Relaxed structures from a DFT study of gaseous MoMe5; name: pentamethylmolybdenum

They can include metastable forms and fragments. An ion may have rearranged or come apart. Learned potentials proposed many of the starting structures.

The neutral form of MoMe5 (5 C, 15 H and 1 Mo atoms, doublet), relaxed in ωB97X-D3(BJ):
21
pbc="F F F"
Mo -0.233 0.154 -0.007
C -1.932 1.34 -0.032
H -1.659 2.383 0.21
H -2.663 0.981 0.715
H -2.402 1.319 -1.032
C -0.54 -1.806 -0.738
H 0.387 -2.32 -1.035
H -1.087 -2.445 -0.026
H -1.153 -1.674 -1.651
C 0.921 0.282 -1.776
H 0.983 1.36 -2.019
H 0.443 -0.25 -2.615
H 1.95 -0.092 -1.663
C 1.481 1.135 0.76
H 1.152 1.648 1.683
H 1.877 1.882 0.053
H 2.294 0.445 1.035
C 0.037 -0.928 1.791
H 0.358 -0.289 2.629
H 0.744 -1.767 1.696
H -0.957 -1.357 2.022

The cation of MoMe5 (5 C, 15 H and 1 Mo atoms, charge +1, triplet), relaxed in ωB97X-D3(BJ):
21
pbc="F F F"
Mo -0.234 -0.267 -0.424
C -1.785 1.057 -0.216
H -1.477 2.069 0.095
H -2.556 0.673 0.475
H -2.228 1.113 -1.231
C -1.045 -2.091 -0.889
H -0.258 -2.855 -1.024
H -1.748 -2.432 -0.107
H -1.602 -1.99 -1.841
C 1.016 0.271 -1.951
H 1.501 1.252 -1.807
H 0.369 0.321 -2.85
H 1.787 -0.502 -2.122
C 1.329 1.139 1.639
H 1.078 1.759 2.512
H 0.964 1.69 0.753
H 2.423 1.074 1.557
C 0.714 -0.251 1.799
H 1.107 -0.79 2.674
H 1.032 -0.994 1.006
H -0.386 -0.247 1.952

The anion of MoMe5 (5 C, 15 H and 1 Mo atoms, charge -1, triplet), relaxed in ωB97X-D3(BJ):
21
pbc="F F F"
Mo 0 0 0
C -0.877 1.281 -1.445
H -0.155 1.805 -2.096
H -1.356 2.044 -0.794
H -1.674 0.816 -2.052
C -1.892 -1.235 0.052
H -1.862 -2.02 0.838
H -2.793 -0.618 0.257
H -2.081 -1.759 -0.91
C 1.096 -1.706 -0.622
H 1.015 -1.623 -1.727
H 0.654 -2.674 -0.327
H 2.171 -1.681 -0.366
C 1.892 1.235 -0.052
H 2.41 1.173 -1.033
H 2.629 0.912 0.714
H 1.698 2.314 0.134
C -0.22 0.424 2.067
H 0.344 -0.419 2.521
H -1.258 0.369 2.442
H 0.259 1.362 2.4
